Relaxed point defects in TiSi17N24 (Pm)

Each is one defect in a periodic cell, named by the atoms that it adds and removes. Nearby atoms may have rearranged, and its site needn't be the most stable one. Unless it was free, the lattice is the bulk crystal's, which may come from another functional.

One interstitial Si atom (N72Si52Ti3, charge +1, atomic moments summing to 0.8 μB), loosely relaxed in r2SCAN:
127
Lattice="0 -8.7553 0 -6.6109 0 -11.4376 6.6739 0 -11.474" pbc="T T T"
Si -1.122 -7.296 -20.418
N -0.142 -5.834 -20.393
Si -1.109 -4.386 -20.428
Si -1.108 -1.45 -20.428
N -0.141 -0.001 -20.393
N -0.073 -2.918 -20.336
Ti 1.112 -2.93 -18.323
Ti 1.146 -5.796 -17.668
Ti 1.147 -0.047 -17.672
N 0.05 -7.299 -17.608
Si -1.665 -7.298 -17.458
Si -1.717 -4.385 -17.433
Si -1.715 -1.455 -17.436
N 0.022 -4.256 -17.27
N 0.024 -1.59 -17.282
N -2.234 -2.919 -16.658
N -2.143 -8.745 -16.645
N -2.145 -5.851 -16.645
N 2.15 -2.919 -16.26
N 2.315 -8.752 -16.208
N 2.316 -5.841 -16.207
Si 0.273 -2.918 -15.938
Si 2.793 -7.297 -15.412
Si 2.784 -4.367 -15.444
Si 2.783 -1.47 -15.444
Si -2.737 -8.751 -15.017
Si -2.737 -5.842 -15.017
Si -2.766 -2.918 -14.998
N -2.175 -7.296 -14.245
N -2.188 -4.377 -14.237
N -2.188 -1.46 -14.237
N 2.046 -7.296 -13.859
N 2.05 -4.371 -13.866
N 2.05 -1.465 -13.866
Si 5.169 -7.295 -13.673
Si 5.159 -4.375 -13.679
Si 5.159 -1.46 -13.679
Si 1.585 -5.835 -13.042
Si 1.581 -2.918 -13.024
Si 1.585 -0.001 -13.042
Si -1.116 -7.296 -12.86
N -0.156 -5.835 -12.899
Si -1.114 -4.376 -12.852
Si -1.114 -1.461 -12.852
N -0.155 -0.002 -12.899
N 4.704 -5.834 -12.846
N -0.155 -2.918 -12.811
N 4.704 -2.917 -12.843
N 4.704 -0.001 -12.846
N -4.356 -8.739 -12.53
N -4.356 -5.849 -12.529
N -4.356 -2.917 -12.525
Si -3.878 -7.294 -11.698
Si -3.87 -4.391 -11.737
Si -3.87 -1.442 -11.738
N 2.297 -8.754 -11.458
N -2.157 -7.295 -11.466
N 2.296 -5.837 -11.458
N -2.161 -4.384 -11.469
N -2.161 -1.451 -11.468
N 2.297 -2.918 -11.449
Si 4.018 -8.754 -11.251
Si 4.018 -5.836 -11.251
Si 4.014 -2.918 -11.252
N 4.536 -7.295 -10.437
N 4.546 -4.369 -10.435
N 4.546 -1.466 -10.435
N -4.724 -4.41 -10.226
N -4.725 -1.421 -10.227
Si 1.229 -8.748 -10.101
N -4.676 -7.293 -10.136
N 0.276 -7.295 -10.091
Si 1.229 -5.841 -10.101
N 0.295 -4.39 -10.109
Si 1.219 -2.918 -10.098
N 0.295 -1.444 -10.109
Si -1.45 -7.295 -9.883
Si -1.42 -4.386 -9.901
Si -1.42 -1.448 -9.901
Si -5.028 -2.915 -9.443
Si -5.091 -8.753 -9.288
Si -5.092 -5.834 -9.288
N -1.741 -2.917 -9.061
N -1.887 -5.832 -9.047
N -1.886 -0.002 -9.047
N 2.208 -8.754 -8.672
N 2.208 -5.836 -8.672
N 2.21 -2.917 -8.67
N -4.131 -2.911 -8.012
Si 2.667 -7.295 -7.857
Si 2.675 -4.379 -7.862
Si 2.675 -1.456 -7.862
N -4.356 -5.781 -7.728
N -4.353 -0.042 -7.73
N 4.386 -7.296 -7.649
N 4.415 -4.377 -7.645
N 4.414 -1.46 -7.646
Si -2.635 -5.823 -7.474
Si -2.515 -2.915 -7.526
Si -2.634 -0.007 -7.475
N -2.185 -7.293 -6.641
N -2.148 -4.369 -6.645
N -2.147 -1.462 -6.645
N 1.946 -7.295 -6.277
N 1.962 -4.379 -6.275
N 1.962 -1.455 -6.275
Si 1.509 -8.752 -5.428
Si 1.509 -5.838 -5.427
Si 1.518 -2.917 -5.427
N -0.218 -8.752 -5.237
Si -1.167 -7.294 -5.217
N -0.218 -5.836 -5.237
Si -1.154 -4.373 -5.217
N -0.209 -2.917 -5.246
Si -1.154 -1.459 -5.217
N -2.166 -7.295 -3.797
N 2.165 -5.834 -3.822
N -2.181 -4.35 -3.813
N 2.145 -2.918 -3.811
N -2.181 -1.486 -3.813
N 2.165 -0.001 -3.822
Si 1.151 -8.75 -2.429
N 0.214 -7.294 -2.362
Si 1.151 -5.839 -2.428
N 0.207 -4.38 -2.361
Si 1.138 -2.917 -2.42
N 0.207 -1.454 -2.361

N in place of one Ti atom (N73Si51Ti2, charge +1), loosely relaxed in r2SCAN:
126
Lattice="0 -8.7553 0 -6.6109 0 -11.4376 6.6739 0 -11.474" pbc="T T T"
Si -1.093 -7.312 -20.458
Si -1.092 -1.443 -20.459
N -0.152 0 -20.474
N -0.123 -5.85 -20.379
Si -1.099 -4.377 -20.427
N -0.121 -2.904 -20.382
N -2.146 -7.302 -19.059
N -2.144 -1.45 -19.058
Ti 1.201 -5.928 -17.812
Ti 1.217 -2.784 -17.827
N 0.165 -4.353 -17.725
Si -1.545 -4.366 -17.485
Si -1.639 -7.345 -17.421
Si -1.641 -1.395 -17.42
N 0.178 -7.592 -17.244
N 0.175 -1.138 -17.232
N 0.738 -8.744 -16.914
N -2.17 -8.747 -16.611
N -1.961 -5.841 -16.635
N -1.967 -2.897 -16.634
N 1.964 -8.746 -16.299
N 2.282 -5.81 -16.27
N 2.285 -2.932 -16.274
Si 2.716 -7.245 -15.468
Si 2.775 -4.371 -15.453
Si 2.716 -1.5 -15.468
N 4.428 -7.343 -15.318
N 4.429 -1.41 -15.318
Si -2.762 -8.75 -14.977
Si -2.687 -5.833 -15.033
Si -2.689 -2.913 -15.032
N -2.159 -4.373 -14.254
N -2.174 -7.293 -14.239
N -2.175 -1.453 -14.238
N 2.006 -7.296 -13.903
N 2.026 -4.372 -13.893
N 2.007 -1.451 -13.903
Si 5.137 -7.3 -13.704
Si 5.172 -4.377 -13.692
Si 5.137 -1.455 -13.704
Si 1.567 -5.828 -13.052
Si 1.567 -2.919 -13.051
Si 1.565 -8.752 -13.044
N -0.166 -8.752 -12.89
N -0.165 -5.834 -12.892
N 4.694 -5.837 -12.869
Si -1.121 -4.375 -12.853
N -0.165 -2.914 -12.892
N 4.694 -2.918 -12.869
N 4.691 0 -12.86
Si -1.127 -7.293 -12.843
Si -1.126 -1.456 -12.843
N -4.374 -5.845 -12.514
N -4.372 -2.918 -12.516
N -4.384 -0.002 -12.511
Si -3.898 -7.303 -11.682
Si -3.891 -4.381 -11.706
Si -3.898 -1.459 -11.685
N 2.282 -8.754 -11.469
N -2.168 -7.299 -11.463
N 2.284 -5.835 -11.473
N -2.167 -4.379 -11.472
N 2.284 -2.917 -11.472
N -2.169 -1.458 -11.464
Si 4.01 -5.834 -11.264
Si 4.009 -2.921 -11.264
Si 4.007 0.001 -11.258
N 4.511 -7.289 -10.442
N 4.544 -4.377 -10.448
N 4.51 -1.465 -10.442
N -4.693 -4.384 -10.16
N -4.69 -1.463 -10.151
N -4.684 -7.305 -10.141
N 0.287 -7.298 -10.089
Si 1.23 -5.841 -10.094
N 0.291 -4.378 -10.091
Si 1.229 -2.915 -10.094
N 0.287 -1.457 -10.09
Si 1.23 0 -10.087
Si -1.445 -7.311 -9.88
Si -1.436 -4.38 -9.896
Si -1.444 -1.447 -9.882
Si -5.072 -5.851 -9.307
Si -5.07 -2.916 -9.313
Si -5.063 -0.01 -9.203
N -1.855 -5.838 -9.054
N -1.85 -2.921 -9.056
N -1.857 -0.002 -9.035
N 2.234 -5.84 -8.67
N 2.234 -2.915 -8.67
N 2.25 0 -8.669
Si 2.716 -7.295 -7.853
Si 2.697 -4.378 -7.855
Si 2.717 -1.461 -7.852
N -4.289 -5.822 -7.771
N -4.279 -2.97 -7.78
N -4.357 -0.041 -7.717
N 4.419 -4.375 -7.643
Si -2.586 -5.848 -7.486
Si -2.578 -2.923 -7.488
Si -2.722 -0.012 -7.492
N -2.131 -4.385 -6.651
N -2.176 -7.306 -6.645
N -2.167 -1.466 -6.647
N 1.987 -7.297 -6.27
N 1.975 -4.379 -6.269
N 1.988 -1.459 -6.269
Si 1.517 -5.841 -5.43
Si 1.518 -2.916 -5.429
Si 1.514 -0.001 -5.424
Si -1.175 -7.307 -5.242
N -0.212 -5.85 -5.227
Si -1.152 -4.381 -5.22
N -0.21 -2.913 -5.226
Si -1.172 -1.456 -5.241
N -0.216 -0.003 -5.242
N 2.152 -8.754 -3.81
N 2.208 -5.839 -3.838
N -2.181 -4.376 -3.817
N 2.207 -2.915 -3.838
N 0.191 -7.29 -2.403
Si 1.168 -5.842 -2.442
N 0.224 -4.379 -2.398
Si 1.168 -2.917 -2.443
N 0.192 -1.467 -2.403
Si 1.131 -0.001 -2.422

N in place of one Ti atom (N73Si51Ti2, charge -1), loosely relaxed in r2SCAN:
126
Lattice="0 -8.7553 0 -6.6109 0 -11.4376 6.6739 0 -11.474" pbc="T T T"
Si -1.124 -7.308 -20.461
Si -1.123 -1.446 -20.461
N -0.176 0 -20.499
N -0.151 -5.848 -20.416
Si -1.111 -4.378 -20.428
N -0.151 -2.907 -20.416
Ti 1.206 -5.991 -17.728
N 0.17 -4.374 -17.668
Ti 1.209 -2.759 -17.728
N 0.618 -8.754 -17.631
N -0.007 -7.595 -17.607
N -0.006 -1.157 -17.606
Si -1.73 -7.336 -17.48
Si -1.533 -4.376 -17.486
Si -1.729 -1.417 -17.48
N -2.009 -5.842 -16.65
N -2.213 -8.754 -16.642
N -2.01 -2.91 -16.65
N 2.304 -5.853 -16.207
N 2.305 -2.9 -16.207
N 2.385 0 -16.143
Si 2.8 -7.354 -15.43
Si 2.774 -4.377 -15.438
Si 2.8 -1.4 -15.429
Si -2.679 -5.838 -15.04
Si -2.68 -2.916 -15.039
Si -2.743 0.001 -14.999
N -2.142 -4.377 -14.261
N -2.162 -7.298 -14.244
N -2.162 -1.456 -14.244
N 2.043 -4.377 -13.862
N 2.062 -7.278 -13.835
N 2.062 -1.476 -13.834
Si 5.187 -7.287 -13.667
Si 5.181 -4.377 -13.674
Si 5.187 -1.468 -13.666
Si 1.592 0.001 -13.062
Si 1.585 -5.835 -13.041
Si 1.585 -2.919 -13.041
N -0.161 -5.836 -12.886
N -0.16 -2.918 -12.885
N -0.155 0 -12.889
Si -1.113 -7.298 -12.843
N 4.731 -5.828 -12.82
Si -1.113 -4.377 -12.848
N 4.731 -2.927 -12.82
Si -1.113 -1.457 -12.843
N 4.735 0 -12.83
N -4.345 -5.83 -12.511
N -4.345 -2.925 -12.51
N -4.346 0.001 -12.5
Si -3.886 -7.291 -11.678
Si -3.887 -4.378 -11.681
Si -3.886 -1.463 -11.679
N -2.16 -7.296 -11.459
N -2.164 -4.378 -11.464
N -2.16 -1.459 -11.459
N 2.274 0.001 -11.459
N 2.278 -5.82 -11.449
N 2.278 -2.935 -11.449
Si 3.994 0 -11.26
Si 3.999 -5.83 -11.247
Si 3.998 -2.924 -11.247
N 4.479 -7.292 -10.439
N 4.505 -4.377 -10.42
N 4.48 -1.463 -10.439
N -4.716 -7.285 -10.17
N -4.716 -1.471 -10.171
N 0.275 -7.287 -10.108
Si 1.209 -5.83 -10.099
N -4.691 -4.377 -10.136
N 0.263 -4.377 -10.096
Si 1.209 -2.924 -10.099
N 0.275 -1.467 -10.109
Si 1.203 0 -10.111
Si -1.448 -7.308 -9.868
Si -1.458 -4.377 -9.879
Si -1.448 -1.447 -9.869
Si -5.089 -5.849 -9.282
Si -5.089 -2.906 -9.282
Si -5.076 0 -9.244
N -1.874 -5.838 -9.041
N -1.874 -2.917 -9.042
N -1.808 0 -9.016
N 2.177 -5.829 -8.657
N 2.177 -2.926 -8.657
N 2.16 0 -8.663
Si 2.646 -7.295 -7.868
Si 2.647 -1.46 -7.868
Si 2.685 -4.377 -7.849
N -4.277 -0.001 -7.836
N 4.368 -7.299 -7.674
N -4.314 -5.828 -7.745
N -4.313 -2.926 -7.746
N 4.369 -1.456 -7.674
N 4.407 -4.377 -7.643
Si -2.61 -5.847 -7.46
Si -2.609 -2.908 -7.46
Si -2.694 0 -7.458
N -2.135 -7.289 -6.629
N -2.14 -4.378 -6.634
N -2.135 -1.466 -6.629
N 1.972 -7.295 -6.261
N 1.987 -4.377 -6.257
N 1.973 -1.459 -6.261
Si 1.521 -5.834 -5.419
Si 1.522 -2.921 -5.419
Si 1.513 0 -5.408
Si -1.16 -7.295 -5.2
N -0.194 -5.833 -5.225
Si -1.153 -4.377 -5.201
N -0.193 -2.922 -5.225
Si -1.16 -1.459 -5.199
N -0.202 0 -5.222
N -2.132 -7.256 -3.774
N 2.215 -5.839 -3.827
N -2.17 -4.377 -3.793
N 2.214 -2.916 -3.827
N -2.132 -1.499 -3.774
N 2.164 0.001 -3.798
Si 1.188 -5.835 -2.426
N 0.24 -4.378 -2.38
Si 1.188 -2.92 -2.426
Si 1.164 0 -2.397
N 0.243 -7.289 -2.346
N 0.243 -1.466 -2.345

N in place of one Ti atom (N73Si51Ti2, charge -3), loosely relaxed in r2SCAN:
126
Lattice="0 -8.7553 0 -6.6109 0 -11.4376 6.6739 0 -11.474" pbc="T T T"
N -0.182 -8.753 -20.505
Si -1.125 -7.311 -20.457
N -0.156 -5.852 -20.465
N -0.164 -2.928 -20.482
Si -1.112 -4.385 -20.426
Si -1.118 -1.459 -20.41
N 1.026 -7.884 -17.664
N -0.058 -7.224 -17.671
Ti 1.335 -5.915 -17.722
Ti 1.161 -2.8 -17.707
N 0.018 -1.492 -17.706
N 0.112 -4.398 -17.604
Si -1.744 -7.348 -17.491
Si -1.552 -4.393 -17.47
Si -1.595 -1.495 -17.494
N -2.111 -5.866 -16.667
N -2.133 -2.951 -16.665
N -2.146 -0.037 -16.66
N 2.397 -8.753 -16.094
N 2.365 -5.837 -16.122
N 2.332 -2.908 -16.144
Si 2.806 -7.34 -15.406
Si 2.791 -4.359 -15.404
Si 2.778 -1.425 -15.419
Si -2.703 -5.853 -15.055
Si -2.707 -2.937 -15.06
Si -2.715 -0.021 -15.043
N -2.167 -7.312 -14.257
N -2.164 -4.395 -14.261
N -2.169 -1.478 -14.256
N 2.067 -7.286 -13.804
N 2.059 -4.379 -13.817
N 2.065 -1.477 -13.802
Si 5.191 -7.297 -13.652
Si 5.183 -4.381 -13.654
Si 5.181 -1.468 -13.658
Si 1.584 -5.839 -13.031
Si 1.584 -2.922 -13.027
Si 1.59 -0.005 -13.049
Si -1.121 -7.307 -12.859
N -0.166 -5.844 -12.894
Si -1.122 -4.387 -12.863
N -0.167 -2.929 -12.89
Si -1.122 -1.468 -12.859
N -0.163 -0.009 -12.896
N 4.738 -5.838 -12.802
N 4.737 -2.927 -12.8
N 4.737 -0.004 -12.808
N -4.33 -5.838 -12.521
N -4.333 -2.927 -12.521
N -4.331 -0.007 -12.516
Si -3.886 -7.301 -11.685
Si -3.884 -4.381 -11.689
Si -3.888 -1.467 -11.682
N -2.159 -7.302 -11.465
N -2.16 -4.383 -11.469
N -2.16 -1.464 -11.463
N 2.273 -5.829 -11.438
N 2.277 -2.933 -11.434
N 2.272 -0.006 -11.445
Si 3.991 -5.836 -11.235
Si 3.998 -2.922 -11.227
Si 3.992 -0.013 -11.238
N 4.466 -7.298 -10.432
N 4.482 -4.385 -10.412
N 4.476 -1.466 -10.415
N -4.736 -7.296 -10.2
N -4.709 -4.378 -10.18
N -4.737 -1.471 -10.197
N 0.274 -7.298 -10.121
Si 1.205 -5.838 -10.097
N 0.265 -4.382 -10.108
Si 1.209 -2.928 -10.092
N 0.27 -1.475 -10.116
Si 1.2 -0.01 -10.106
Si -1.444 -7.316 -9.876
Si -1.453 -4.379 -9.883
Si -1.451 -1.456 -9.869
Si -5.089 -5.847 -9.311
Si -5.095 -2.912 -9.286
Si -5.093 -0.008 -9.254
N -1.835 -5.845 -9.049
N -1.86 -2.924 -9.042
N -1.804 -0.005 -9.019
N 2.154 -5.838 -8.651
N 2.136 -0.009 -8.654
N 2.156 -2.934 -8.646
Si 2.637 -7.306 -7.868
Si 2.65 -1.467 -7.854
N -4.273 -0.008 -7.863
N -4.266 -5.811 -7.835
Si 2.681 -4.385 -7.844
N -4.308 -2.933 -7.796
N 4.348 -7.309 -7.688
N 4.394 -4.394 -7.651
N 4.345 -1.466 -7.669
Si -2.607 -5.848 -7.481
Si -2.651 -2.914 -7.467
Si -2.703 -0.005 -7.456
N -2.137 -7.293 -6.63
N -2.138 -4.382 -6.637
N -2.138 -1.471 -6.631
N 1.953 -7.305 -6.264
N 1.956 -4.387 -6.263
N 1.94 -1.466 -6.264
Si 1.511 -5.841 -5.417
Si 1.513 -2.927 -5.416
Si 1.502 -0.011 -5.413
Si -1.171 -7.299 -5.191
N -0.203 -5.839 -5.22
Si -1.164 -4.38 -5.196
N -0.203 -2.926 -5.218
Si -1.177 -1.467 -5.192
N -0.212 -0.005 -5.213
N -2.116 -7.266 -3.753
N 2.186 -5.845 -3.818
N -2.142 -4.374 -3.765
N 2.181 -2.925 -3.813
N -2.132 -1.493 -3.758
N 2.176 -0.007 -3.811
Si 1.183 -5.841 -2.415
Si 1.178 -2.923 -2.414
Si 1.177 -0.007 -2.407
N 0.249 -7.3 -2.329
N 0.24 -4.384 -2.344
N 0.242 -1.465 -2.332

N in place of one Ti atom (N73Si51Ti2, charge -5), loosely relaxed in r2SCAN:
126
Lattice="0 -8.7553 0 -6.6109 0 -11.4376 6.6739 0 -11.474" pbc="T T T"
N -0.161 -5.74 -20.886
N -0.177 -0.074 -20.686
Si -1.101 -4.37 -20.529
N -0.147 -2.921 -20.539
Si -1.114 -1.465 -20.466
Si -0.969 -7.275 -20.302
N 0.168 -7.011 -18.983
Ti 1.19 -6.087 -17.749
Ti 1.186 -2.853 -17.676
N 0.047 -1.545 -17.67
N -0.013 -7.557 -17.633
Si -1.673 -7.377 -17.465
N 0.146 -4.459 -17.538
Si -1.528 -4.424 -17.482
Si -1.571 -1.504 -17.492
N -2.126 -5.873 -16.664
N -2.128 -2.977 -16.676
N -2.179 -0.073 -16.648
N 2.404 -0.003 -16.161
N 2.378 -5.865 -16.14
N 2.371 -2.925 -16.133
Si 2.802 -7.356 -15.431
Si 2.798 -4.402 -15.416
Si 2.786 -1.413 -15.442
Si -2.697 -5.864 -15.056
Si -2.691 -2.952 -15.066
Si -2.716 -0.039 -15.038
N -2.161 -4.407 -14.253
N -2.167 -7.326 -14.249
N -2.17 -1.494 -14.245
N 2.075 -7.304 -13.809
N 2.059 -4.391 -13.824
N 2.065 -1.475 -13.818
Si 5.188 -7.298 -13.627
Si 5.185 -4.385 -13.63
Si 5.179 -1.463 -13.635
Si 1.575 -2.927 -13.051
Si 1.595 -5.854 -13.032
Si 1.596 -0.012 -13.04
N -0.161 -5.855 -12.897
Si -1.116 -4.398 -12.861
N -0.171 -2.936 -12.908
Si -1.124 -1.477 -12.851
N -0.162 -0.018 -12.889
Si -1.121 -7.316 -12.849
N 4.739 -5.839 -12.774
N 4.73 -2.926 -12.788
N 4.74 -0.003 -12.777
N -4.328 -5.837 -12.486
N -4.327 -2.917 -12.498
N -4.328 0 -12.487
Si -3.868 -4.373 -11.661
Si -3.886 -7.3 -11.633
Si -3.882 -1.457 -11.644
N -2.149 -7.303 -11.45
N -2.139 -4.384 -11.465
N 2.231 -2.925 -11.456
N -2.148 -1.465 -11.451
N 2.264 -5.843 -11.438
N 2.266 -0.007 -11.439
Si 3.996 -8.737 -11.185
Si 3.994 -5.86 -11.188
Si 3.941 -2.914 -11.236
N 4.442 -7.298 -10.353
N 4.37 -4.352 -10.408
N 4.401 -1.482 -10.406
N -4.658 -7.295 -10.123
N 0.274 -7.303 -10.106
Si 1.21 -5.845 -10.086
N -4.613 -4.353 -10.137
N 0.267 -4.388 -10.098
Si 1.204 -2.932 -10.083
N -4.659 -1.457 -10.138
N 0.268 -1.477 -10.102
Si 1.203 -0.014 -10.094
Si -1.446 -7.314 -9.851
Si -1.452 -4.383 -9.867
Si -1.452 -1.455 -9.85
Si -5.09 -5.831 -9.262
Si -5.06 -2.902 -9.266
Si -5.09 -8.746 -9.164
N -1.824 -5.843 -9.026
N -1.844 -2.926 -9.024
N -1.809 -0.006 -9.002
N 2.148 -5.845 -8.634
N 2.162 -2.939 -8.639
N 2.12 -0.022 -8.635
Si 2.652 -7.318 -7.852
N -4.251 -5.716 -7.784
Si 2.72 -4.397 -7.85
N -4.293 -2.903 -7.765
Si 2.676 -1.471 -7.849
N 4.444 -4.414 -7.679
N 4.376 -1.483 -7.675
N -4.289 -0.004 -7.749
N 4.324 -7.34 -7.645
Si -2.619 -5.825 -7.453
Si -2.713 -8.754 -7.42
Si -2.638 -2.908 -7.447
N -2.105 -7.279 -6.618
N -2.095 -4.366 -6.616
N -2.1 -1.469 -6.616
N 1.931 -7.309 -6.252
N 1.971 -4.391 -6.261
N 1.946 -1.471 -6.258
Si 1.523 -5.846 -5.406
Si 1.531 -2.932 -5.41
Si 1.512 -0.014 -5.399
Si -1.162 -7.297 -5.17
N -0.19 -5.834 -5.189
Si -1.149 -4.377 -5.167
N -0.183 -2.925 -5.185
Si -1.161 -1.466 -5.169
N -0.201 -0.005 -5.187
N 2.188 -5.851 -3.797
N 2.193 -2.931 -3.801
N 2.171 -0.014 -3.787
N -2.111 -7.283 -3.732
N -2.131 -4.383 -3.743
N -2.123 -1.491 -3.74
Si 1.19 -5.843 -2.385
Si 1.19 -2.92 -2.395
Si 1.181 -0.004 -2.377
N 0.252 -7.298 -2.298
N 0.249 -4.381 -2.316
N 0.246 -1.465 -2.304

N in place of one Ti atom (N73Si51Ti2, charge +2, atomic moments summing to 0.7 μB), loosely relaxed in r2SCAN:
126
Lattice="0 -8.7553 0 -6.6109 0 -11.4376 6.6739 0 -11.474" pbc="T T T"
Si -1.104 -7.306 -20.455
Si -1.104 -1.448 -20.455
N -0.148 0.001 -20.467
N -0.127 -5.849 -20.38
Si -1.109 -4.377 -20.428
N -0.126 -2.905 -20.382
N -2.152 -7.304 -19.059
N -2.151 -1.45 -19.059
Ti 1.18 -5.925 -17.779
Ti 1.185 -2.82 -17.782
N 0.145 -4.37 -17.721
Si -1.571 -4.374 -17.486
Si -1.649 -7.352 -17.423
Si -1.65 -1.4 -17.422
N 0.185 -7.596 -17.264
N 0.183 -1.156 -17.256
N 0.758 -8.753 -16.933
N -2.162 -8.753 -16.606
N -1.96 -5.849 -16.635
N -1.964 -2.902 -16.634
N 1.98 -8.753 -16.302
N 2.277 -5.816 -16.265
N 2.279 -2.935 -16.266
Si 2.718 -7.252 -15.46
Si 2.719 -1.5 -15.459
Si 2.774 -4.376 -15.443
N 4.428 -7.344 -15.313
N 4.429 -1.411 -15.313
Si -2.763 -8.753 -14.974
Si -2.69 -5.837 -15.031
Si -2.691 -2.915 -15.03
N -2.164 -4.376 -14.254
N -2.178 -7.296 -14.237
N -2.178 -1.456 -14.237
N 2.005 -7.3 -13.901
N 2.025 -4.376 -13.89
N 2.006 -1.452 -13.9
Si 5.139 -7.3 -13.698
Si 5.172 -4.377 -13.688
Si 5.139 -1.455 -13.698
Si 1.565 -8.754 -13.039
Si 1.567 -5.831 -13.049
Si 1.567 -2.921 -13.049
N -0.166 -8.754 -12.891
N -0.164 -5.836 -12.891
N 4.693 -5.837 -12.867
Si -1.12 -4.376 -12.858
N -0.164 -2.917 -12.891
N 4.693 -2.917 -12.867
Si -1.122 -1.459 -12.85
N 4.69 0.001 -12.857
Si -1.122 -7.294 -12.85
N -4.382 -5.84 -12.505
N -4.382 -2.916 -12.506
N -4.387 0 -12.511
Si -3.885 -7.299 -11.699
Si -3.884 -4.378 -11.704
Si -3.885 -1.457 -11.701
N 2.284 -8.754 -11.468
N -2.164 -7.298 -11.466
N 2.286 -5.836 -11.472
N -2.163 -4.378 -11.471
N 2.285 -2.918 -11.472
N -2.164 -1.457 -11.467
Si 4.009 -5.834 -11.265
Si 4.009 -2.92 -11.265
Si 4.006 0.001 -11.257
N 4.516 -7.29 -10.441
N 4.547 -4.377 -10.45
N 4.516 -1.464 -10.441
N -4.679 -7.294 -10.145
N 0.289 -7.297 -10.09
Si 1.232 -5.839 -10.096
N -4.679 -4.379 -10.142
N 0.289 -4.378 -10.088
Si 1.232 -2.916 -10.096
N -4.681 -1.462 -10.149
N 0.289 -1.458 -10.091
Si 1.234 0 -10.089
Si -1.434 -7.299 -9.894
Si -1.435 -4.378 -9.897
Si -1.434 -1.457 -9.894
Si -5.083 -5.841 -9.307
Si -5.083 -2.915 -9.309
Si -5.103 -0.002 -9.3
N -1.858 -5.837 -9.052
N -1.857 -2.919 -9.053
N -1.843 0 -9.049
N 2.232 -5.841 -8.671
N 2.231 -2.914 -8.671
N 2.248 0 -8.67
Si 2.709 -7.294 -7.853
Si 2.686 -4.378 -7.858
Si 2.709 -1.461 -7.853
N -4.299 -5.898 -7.763
N -4.296 -2.858 -7.766
N -4.313 -0.015 -7.756
N 4.409 -4.377 -7.647
Si -2.585 -5.841 -7.488
Si -2.582 -2.916 -7.489
Si -2.599 -0.003 -7.493
N -2.172 -7.3 -6.641
N -2.157 -4.379 -6.646
N -2.166 -1.459 -6.641
N 1.99 -7.295 -6.266
N 1.978 -4.378 -6.267
N 1.99 -1.46 -6.266
Si 1.519 -5.838 -5.427
Si 1.519 -2.917 -5.427
Si 1.521 0 -5.423
Si -1.167 -7.305 -5.222
N -0.215 -5.846 -5.236
Si -1.156 -4.378 -5.216
N -0.214 -2.912 -5.235
Si -1.165 -1.452 -5.221
N -0.212 0 -5.244
N 2.206 -5.839 -3.835
N -2.183 -4.377 -3.815
N 2.206 -2.915 -3.834
N 2.153 0.001 -3.809
N 0.19 -7.289 -2.404
Si 1.165 -5.839 -2.443
N 0.222 -4.378 -2.4
Si 1.164 -2.916 -2.443
N 0.191 -1.466 -2.404
Si 1.128 0 -2.426
